Relaxed crystal structures

Na2CdSn (P63/mmc), relaxed in PBE:
{"group": "P6_3/mmc", "cell": {"a": 5.072, "c": 10.158}, "sites": [["Na", "4f", "1/3", "2/3", 0.5816], ["Cd", "2b", 0, 0, 0.25], ["Sn", "2c", "1/3", "2/3", 0.25]]}

NaMgAs (P4/nmm), relaxed in PBE:
{"group": "P4/nmm", "origin": 2, "cell": {"a": 4.42, "c": 7.189}, "sites": [["Mg", "2a", 0.75, 0.25, 0], ["As", "2c", 0.25, 0.25, 0.2175], ["Na", "2c", 0.25, 0.25, 0.6334]]}

Na3AlAs2 (Ibam), relaxed in PBE:
{"group": "Ibam", "cell": {"a": 13.685, "b": 6.992, "c": 6.231}, "sites": [["Al", "4a", 0, 0, 0.25], ["Na", "4b", 0.5, 0, 0.25], ["Na", "8j", 0.3102, 0.3147, 0], ["As", "8j", 0.1035, 0.2014, 0]]}

Na5LiAs2 (Pmmn), relaxed in PBE:
{"group": "Pmmn", "origin": 2, "cell": {"a": 4.89, "b": 9.125, "c": 8.521}, "sites": [["Li", "2a", 0.25, 0.25, 0.253], ["Na", "2b", 0.75, 0.25, 0.7458], ["As", "2a", 0.25, 0.25, 0.5658], ["As", "2b", 0.75, 0.25, 0.0926], ["Na", "4e", 0.25, 0.5822, 0.5877], ["Na", "4e", 0.75, 0.5831, 0.0777]]}

Na6GeAs (P-6m2), relaxed in PBE:
{"group": "P-6m2", "cell": {"a": 5.127, "c": 9.373}, "sites": [["Na", "1a", 0, 0, 0], ["Na", "1b", 0, 0, 0.5], ["As", "1c", "1/3", "2/3", 0], ["Ge", "1f", "2/3", "1/3", 0.5], ["Na", "2h", "1/3", "2/3", 0.3195], ["Na", "2i", "2/3", "1/3", 0.1648]]}

Na7SnAs (P3m1), relaxed in PBE:
{"group": "P3m1", "cell": {"a": 5.356, "c": 9.647}, "sites": [["Na", "1a", 0, 0, 0.305], ["Na", "1a", 0, 0, 0.677], ["Na", "1a", 0, 0, 0.9728], ["As", "1b", "1/3", "2/3", 0.2623], ["Na", "1b", "1/3", "2/3", 0.5874], ["Na", "1b", "1/3", "2/3", 0.921], ["Sn", "1c", "2/3", "1/3", 0.7821], ["Na", "1c", "2/3", "1/3", 0.1236], ["Na", "1c", "2/3", "1/3", 0.4449]]}

Na5MgSiAs (P-6m2), relaxed in PBE:
{"group": "P-6m2", "cell": {"a": 4.92, "c": 9.376}, "sites": [["Na", "1a", 0, 0, 0], ["Mg", "1b", 0, 0, 0.5], ["As", "1c", "1/3", "2/3", 0], ["Si", "1f", "2/3", "1/3", 0.5], ["Na", "2h", "1/3", "2/3", 0.3234], ["Na", "2i", "2/3", "1/3", 0.1643]]}

Na2MgSi (P63/mmc), relaxed in PBE:
{"group": "P6_3/mmc", "cell": {"a": 4.774, "c": 9.69}, "sites": [["Na", "4f", "1/3", "2/3", 0.5786], ["Mg", "2b", 0, 0, 0.25], ["Si", "2c", "1/3", "2/3", 0.25]]}

Na5MgSiAs (Pmmn), relaxed in PBE:
{"group": "Pmmn", "origin": 2, "cell": {"a": 4.866, "b": 9.343, "c": 8.731}, "sites": [["Mg", "2a", 0.25, 0.25, 0.2437], ["Na", "2b", 0.75, 0.25, 0.7449], ["As", "2a", 0.25, 0.25, 0.5547], ["Si", "2b", 0.75, 0.25, 0.0948], ["Na", "4e", 0.25, 0.5801, 0.5844], ["Na", "4e", 0.75, 0.5772, 0.0828]]}

Na5MgSiAs (Pmma), relaxed in PBE:
{"group": "Pmma", "cell": {"a": 9.404, "b": 4.857, "c": 8.725}, "sites": [["Mg", "2e", 0.25, 0, -0.0076], ["As", "2e", 0.25, 0, 0.3051], ["Na", "2f", 0.25, 0.5, 0.4928], ["Si", "2f", 0.25, 0.5, 0.8399], ["Na", "4i", 0.576, 0, 0.326], ["Na", "4j", 0.5812, 0.5, 0.8405]]}

Na5LiAs2 (Pmma), relaxed in PBE:
{"group": "Pmma", "cell": {"a": 9.138, "b": 4.874, "c": 8.551}, "sites": [["Li", "2e", 0.25, 0, -0.0011], ["As", "2e", 0.25, 0, 0.3138], ["Na", "2f", 0.25, 0.5, 0.4975], ["As", "2f", 0.25, 0.5, 0.842], ["Na", "4i", 0.5795, 0, 0.3224], ["Na", "4j", 0.5855, 0.5, 0.8422]]}

Na5MgSiAs (P-3m1), relaxed in PBE:
{"group": "P-3m1", "cell": {"a": 4.92, "c": 18.743}, "sites": [["As", "2d", "1/3", "2/3", 0.1221], ["Na", "2c", 0, 0, 0.1233], ["Na", "2d", "2/3", "1/3", 0.0399], ["Na", "2d", "2/3", "1/3", 0.2043], ["Si", "2d", "2/3", "1/3", 0.3721], ["Mg", "2c", 0, 0, 0.373], ["Na", "2d", "1/3", "2/3", 0.284], ["Na", "2d", "1/3", "2/3", 0.4604]]}

NaAlSi (P4/nmm), relaxed in PBE:
{"group": "P4/nmm", "origin": 2, "cell": {"a": 4.137, "c": 7.356}, "sites": [["Al", "2a", 0.75, 0.25, 0], ["Si", "2c", 0.25, 0.25, 0.2085], ["Na", "2c", 0.25, 0.25, 0.6364]]}
